Relaxed point defects in NdB2HF10 (P21/m)

Each is one defect in a periodic cell, named by the atoms that it adds and removes. Nearby atoms may have rearranged, and its site needn't be the most stable one. Unless it was free, the lattice is the bulk crystal's, which may come from another functional.

One B vacancy (B15F80H8Nd8, net moment 1 μB), relaxed in r2SCAN:
111
Lattice="-3.7377 5.8764 -8.0333 -3.7377 -5.8764 -8.0333 -21.7616 0 -16.0747" pbc="T T T"
B -25.744 1.455 -27.812
F -25.763 0.244 -27.11
F -26.309 2.471 -27.031
F -24.184 -1.636 -26.087
F -21.1 0.329 -25.138
F -23.074 1.469 -25.003
F -25.471 -2.876 -24.051
F -25.411 0.005 -24.095
F -25.264 3.027 -24
F -20.711 -1.533 -23.197
F -22.707 -2.66 -23.022
F -22.674 -0.373 -23.034
F -22.547 3.108 -23.007
Nd -24.382 -4.46 -22.898
Nd -24.295 1.425 -22.785
B -21.984 -1.525 -22.574
B -21.974 4.336 -22.595
F -19.609 1.405 -21.984
H -19.956 -4.333 -21.314
F -17.749 -2.637 -21.237
F -21.885 -1.523 -21.221
F -17.554 -0.364 -21.24
F -21.859 4.38 -21.246
H -20.039 1.377 -21.113
F -22.724 -4.556 -20.976
F -22.757 1.395 -20.866
B -18.009 -1.472 -20.502
F -19.373 -1.34 -20.296
F -19.38 4.693 -20.232
F -20.68 -4.079 -20.063
F -20.721 1.342 -19.84
B -14.977 1.505 -19.691
B -22.106 1.368 -19.625
F -17.334 -1.532 -19.281
F -17.337 4.422 -19.257
H -20.178 -1.538 -19.039
F -15.461 0.404 -18.978
F -18.189 1.464 -18.97
F -15.238 2.672 -18.957
F -18.179 -4.459 -18.946
F -22.484 0.219 -18.928
F -22.433 2.514 -18.898
H -20.076 4.442 -18.914
F -20.586 -1.641 -18.178
F -13.444 -1.177 -18.198
B -18.079 -4.416 -17.594
B -18.103 1.471 -17.614
Nd -15.744 -1.434 -17.357
Nd -15.747 4.436 -17.341
F -17.344 -3.268 -17.185
F -17.383 2.608 -17.165
F -17.414 0.321 -17.143
F -10.213 0.288 -17.133
F -19.375 1.474 -17
F -12.159 1.494 -16.956
F -14.599 -5.827 -16.07
F -14.608 -2.916 -16.09
F -21.772 -0.047 -16.131
F -14.585 0.021 -16.092
F -14.601 2.96 -16.108
F -9.892 -1.535 -15.178
F -16.973 -1.431 -15.198
F -11.919 -2.616 -15.105
F -11.927 3.468 -15.075
F -19.069 -0.491 -15.04
F -11.832 -0.332 -15.026
Nd -13.434 1.51 -14.853
Nd -13.57 -4.35 -14.705
B -11.175 -1.509 -14.592
F -8.766 1.478 -14.203
F -15.794 1.391 -14.134
H -9.15 1.418 -13.326
F -11.062 4.647 -13.319
F -14.07 -2.513 -13.194
F -11.106 -1.553 -13.238
F -13.805 -0.25 -13.167
H -9.034 -4.452 -13.07
F -6.953 -0.26 -13.121
F -11.891 -4.293 -12.895
F -11.827 1.586 -12.925
B -7.124 -1.479 -12.438
B -14.285 -1.34 -12.438
F -8.551 4.302 -12.291
F -8.485 -1.677 -12.194
F -9.782 1.32 -11.967
F -9.867 -4.501 -11.841
B -11.145 1.487 -11.706
F -6.427 -1.43 -11.226
F -6.604 4.246 -11.106
F -11.61 0.393 -10.967
F -11.347 2.661 -10.959
H -9.297 4.547 -11.023
F -7.253 -4.405 -10.899
H -9.225 -1.489 -10.918
F -9.663 -1.366 -10.069
F -8.332 2.379 -9.895
B -7.138 -4.421 -9.542
F -6.203 0.508 -9.477
Nd -4.812 -1.4 -9.331
F -8.977 1.273 -9.328
Nd -4.869 4.227 -9.255
F -6.418 -3.293 -9.077
F -6 2.233 -8.612
F -6.175 -1.326 -7.266
F -8.112 -0.114 -7.129
B -7.435 -1.275 -6.639
F -4.814 1.441 -5.868
F -2.897 3.351 -5.185
F -2.961 -0.529 -5.096
F -3.06 -2.817 -5.021
B -3.42 -1.624 -4.366
